Relaxed crystal structures

EuMnO3 (Pnma), relaxed in r2SCAN:
{"group": "Pnma", "cell": {"a": 5.42, "b": 7.679, "c": 5.402}, "sites": [["Eu", "4c", 0.0313, 0.25, 0.4953], ["Mn", "4a", 0, 0, 0], ["O", "4c", 0.4898, 0.25, 0.5624], ["O", "8d", 0.2138, 0.5325, 0.7143]]}

LuFeO3 (P63cm), relaxed in r2SCAN:
{"group": "P6_3cm", "cell": {"a": 5.96, "c": 11.663}, "sites": [["Lu", "2a", 0, 0, 0], ["Lu", "4b", "1/3", "2/3", 0.045], ["Fe", "6c", 0.334, 0, 0.2765], ["O", "2a", 0, 0, 0.3002], ["O", "4b", "1/3", "2/3", 0.2566], ["O", "6c", 0.3042, 0, 0.1113], ["O", "6c", 0.3623, 0, 0.4401]]}

CoGeO3 (C2/c), relaxed in r2SCAN:
{"group": "C2/c", "cell": {"a": 9.638, "b": 9.012, "c": 5.157, "beta": 101.12}, "sites": [["Co", "4e", 0, 0.0927, 0.25], ["Co", "4e", 0, 0.7329, 0.25], ["Ge", "8f", 0.1982, 0.406, 0.2866], ["O", "8f", 0.1173, 0.2549, 0.116], ["O", "8f", 0.1172, 0.09, 0.6351], ["O", "8f", 0.1384, 0.4318, 0.5932]]}

CuSeO3 (P-1), relaxed in r2SCAN:
{"group": "P-1", "cell": {"a": 4.719, "b": 8.833, "c": 10.644, "alpha": 66.4, "beta": 88.34, "gamma": 89.11}, "sites": [["Cu", "1a", 0, 0, 0], ["Cu", "1b", 0, 0, 0.5], ["Cu", "2i", 0.032, 0.6462, 0.3367], ["Cu", "2i", 0.4718, 0.9863, 0.2575], ["Se", "2i", 0.022, 0.7594, 0.8315], ["Se", "2i", 0.4203, 0.3032, 0.8774], ["Se", "2i", 0.4535, 0.2728, 0.4763], ["O", "2i", 0.0627, 0.1915, 0.3337], ["O", "2i", 0.1243, 0.0681, 0.1471], ["O", "2i", 0.2047, 0.3999, 0.4948], ["O", "2i", 0.2266, 0.7003, 0.1585], ["O", "2i", 0.2836, 0.4385, 0.7282], ["O", "2i", 0.2971, 0.081, 0.5749], ["O", "2i", 0.3142, 0.773, 0.3858], ["O", "2i", 0.311, 0.116, 0.877], ["O", "2i", 0.3708, 0.7973, 0.8312]]}
